Relaxed structures from a DFT study of gaseous NbO(OMe)3; name: trimethoxooxoniobium

They can include metastable forms and fragments. An ion may have rearranged or come apart. Learned potentials proposed many of the starting structures.

The neutral form of NbO(OMe)3 (3 C, 9 H, 1 Nb and 4 O atoms, singlet), relaxed in ωB97X-D3(BJ):
17
pbc="F F F"
Nb -0.023 0.017 0.032
O 0.888 -0.56 -1.283
C 2.56 0.388 1.702
O 1.176 0.429 1.437
H 3.12 0.001 0.832
H 2.755 -0.263 2.57
H 2.924 1.402 1.937
C -1.101 2.348 -1.698
O -0.954 1.563 -0.536
H -2.161 2.37 -2.001
H -0.5 1.942 -2.53
H -0.774 3.381 -1.494
C -1.593 -2.654 0.189
O -1.232 -1.341 0.554
H -1.439 -3.333 1.044
H -0.989 -3.01 -0.663
H -2.659 -2.682 -0.092

The anion of NbO(OMe)3 (3 C, 9 H, 1 Nb and 4 O atoms, charge -1, doublet), relaxed in ωB97X-D3(BJ):
17
pbc="F F F"
Nb 0.04 0.006 -0.178
O 0.81 -1.007 -1.371
C 2.77 0.07 1.175
O 1.6 0.726 0.818
H 3.212 -0.484 0.322
H 2.604 -0.667 1.991
H 3.529 0.796 1.539
C -1.311 2.571 -1.34
O -0.952 1.739 -0.292
H -2.415 2.659 -1.43
H -0.934 2.211 -2.323
H -0.913 3.599 -1.197
C -1.607 -2.477 0.459
O -1.534 -1.097 0.325
H -1.089 -2.835 1.375
H -1.144 -3.003 -0.402
H -2.665 -2.808 0.53
